Relaxed surfaces of ZrGe3 (Cmcm)

Miller indices refer to the conventional cell with roughly a = 3.9 Å, b = 19.8 Å, c = 3.9 Å. A slab's termination, or an adsorbate's site, needn't be the most stable one. Unless it was free, the lattice is the bulk crystal's, which may come from another functional.

A (010) slab (6 Ge and 2 Zr atoms), relaxed in RPBE:
8
Lattice="3.9074 0 0 0 3.9287 0 0 0 22.4396" pbc="T T F"
Ge 0.977 0 7.273
Ge 2.931 1.964 7.591
Zr 0.977 1.964 9.76
Ge 2.931 0 10.199
Ge 0.977 0 12.241
Zr 2.931 1.964 12.68
Ge 0.977 1.964 14.849
Ge 2.931 0 15.166

A (010) slab with H added as an adsorbate (12 Ge, 1 H and 4 Zr atoms), relaxed in RPBE with the first 8 atoms held:
17
Lattice="3.9074 3.9287 0 -3.9074 3.9287 0 0 0 22.4396" pbc="T T F"
Ge -2.931 3.929 6.023
Ge 0.977 3.929 6.023
Ge -0.977 1.964 6.341
Ge -0.977 5.893 6.341
Zr 0.977 1.964 8.51
Zr 0.977 5.893 8.51
Ge -0.977 3.929 8.949
Ge 2.931 3.929 8.949
Ge -2.977 3.929 10.931
Ge 1.021 3.929 10.924
Zr -0.978 2.015 11.469
Zr -0.978 5.842 11.469
Ge 0.975 1.96 13.593
Ge 0.975 5.897 13.593
Ge -0.975 3.929 13.659
Ge 2.933 3.929 13.845
H -0.98 3.929 15.218
